Relaxed structures: Mg6As2BiSb

In Mg6As2BiSb, one As atom in 10 was replaced by Si, Ge or Se. All runs used one cell of 50 atoms, in which the atoms and the lattice relaxed.

Si substituting for As in Mg6As2BiSb (Fmm2), 1 in 10, relaxed in PBE:
{"group": "C2", "cell": {"a": 19.832, "b": 13.324, "c": 13.92, "beta": 131.98}, "sites": [["As", "2a", 0, 0.0663, 0], ["As", "4c", 0.0992, 0.5661, 0.7986], ["As", "4c", 0.1015, 0.0666, 0.8015], ["As", "4c", 0.198, 0.0656, 0.5982], ["As", "4c", 0.1997, 0.566, 0.5986], ["Bi", "2b", 0, 0.8184, 0.5], ["Bi", "4c", 0.0997, 0.3168, 0.2991], ["Bi", "4c", 0.1988, 0.8185, 0.1033], ["Mg", "4c", 0.0446, 0.9438, 0.8922], ["Mg", "4c", 0.0473, 0.684, 0.903], ["Mg", "4c", 0.0491, 0.1681, 0.3989], ["Mg", "4c", 0.05, 0.6681, 0.3986], ["Mg", "4c", 0.0509, 0.188, 0.901], ["Mg", "4c", 0.0554, 0.446, 0.9112], ["Mg", "4c", 0.1444, 0.4446, 0.6934], ["Mg", "4c", 0.1479, 0.6612, 0.1982], ["Mg", "4c", 0.1498, 0.6864, 0.7001], ["Mg", "4c", 0.1505, 0.1885, 0.6997], ["Mg", "4c", 0.1507, 0.1684, 0.2005], ["Mg", "4c", 0.1564, 0.9443, 0.7086], ["Mg", "4c", 0.2449, 0.9441, 0.4941], ["Mg", "4c", 0.2474, 0.6685, 0.999], ["Mg", "4c", 0.2494, 0.188, 0.5005], ["Sb", "2b", 0, 0.3098, 0.5], ["Sb", "4c", 0.101, 0.8112, 0.3007], ["Sb", "4c", 0.2017, 0.3089, 0.0994], ["Si", "2a", 0, 0.5628, 0]]}

Ge substituting for As in Mg6As2BiSb (Fmm2), 1 in 10, relaxed in PBE:
{"group": "C2", "cell": {"a": 19.84, "b": 13.331, "c": 13.927, "beta": 131.99}, "sites": [["As", "2a", 0, 0.0662, 0], ["As", "4c", 0.0991, 0.5665, 0.798], ["As", "4c", 0.1015, 0.0666, 0.8018], ["As", "4c", 0.1978, 0.0657, 0.5983], ["As", "4c", 0.1997, 0.5661, 0.5982], ["Bi", "2b", 0, 0.8186, 0.5], ["Bi", "4c", 0.0997, 0.3166, 0.2992], ["Bi", "4c", 0.1992, 0.8186, 0.1027], ["Ge", "2a", 0, 0.5607, 0], ["Mg", "4c", 0.0445, 0.9438, 0.8922], ["Mg", "4c", 0.0473, 0.6843, 0.9027], ["Mg", "4c", 0.049, 0.1678, 0.399], ["Mg", "4c", 0.0502, 0.6688, 0.3986], ["Mg", "4c", 0.0509, 0.1878, 0.9011], ["Mg", "4c", 0.056, 0.4454, 0.9098], ["Mg", "4c", 0.1445, 0.4448, 0.693], ["Mg", "4c", 0.1484, 0.6619, 0.1984], ["Mg", "4c", 0.1497, 0.6865, 0.6995], ["Mg", "4c", 0.1505, 0.1885, 0.6999], ["Mg", "4c", 0.1507, 0.168, 0.2007], ["Mg", "4c", 0.1564, 0.9443, 0.7088], ["Mg", "4c", 0.2448, 0.9442, 0.4946], ["Mg", "4c", 0.2474, 0.6683, 0.9986], ["Mg", "4c", 0.2493, 0.1879, 0.5008], ["Sb", "2b", 0, 0.3098, 0.5], ["Sb", "4c", 0.1014, 0.8114, 0.3008], ["Sb", "4c", 0.2016, 0.3086, 0.0999]]}

Se substituting for As in Mg6As2BiSb (Fmm2), 1 in 10, relaxed in PBE:
{"group": "C2", "cell": {"a": 20.125, "b": 13.275, "c": 14.157, "beta": 133.08}, "sites": [["As", "2a", 0, 0.0645, 0], ["As", "4c", 0.0982, 0.065, 0.7987], ["As", "4c", 0.1015, 0.5657, 0.799], ["As", "4c", 0.201, 0.0657, 0.6022], ["As", "4c", 0.2011, 0.5655, 0.6005], ["Bi", "2b", 0, 0.8165, 0.5], ["Bi", "4c", 0.1013, 0.3169, 0.2998], ["Bi", "4c", 0.2008, 0.8158, 0.0981], ["Mg", "4c", 0.0442, 0.9444, 0.893], ["Mg", "4c", 0.049, 0.1848, 0.8996], ["Mg", "4c", 0.0503, 0.6696, 0.4016], ["Mg", "4c", 0.051, 0.1718, 0.401], ["Mg", "4c", 0.0528, 0.6874, 0.8963], ["Mg", "4c", 0.0591, 0.4389, 0.8978], ["Mg", "4c", 0.1448, 0.4439, 0.689], ["Mg", "4c", 0.1485, 0.1846, 0.6999], ["Mg", "4c", 0.1493, 0.1697, 0.1989], ["Mg", "4c", 0.1509, 0.6866, 0.6992], ["Mg", "4c", 0.1525, 0.6757, 0.2023], ["Mg", "4c", 0.1552, 0.9444, 0.7083], ["Mg", "4c", 0.2435, 0.9445, 0.4925], ["Mg", "4c", 0.2474, 0.1694, 0.9992], ["Mg", "4c", 0.2498, 0.6848, 0.4994], ["Sb", "2b", 0, 0.3089, 0.5], ["Sb", "4c", 0.0989, 0.8075, 0.2992], ["Sb", "4c", 0.1991, 0.3091, 0.1002], ["Se", "2a", 0, 0.5669, 0]]}
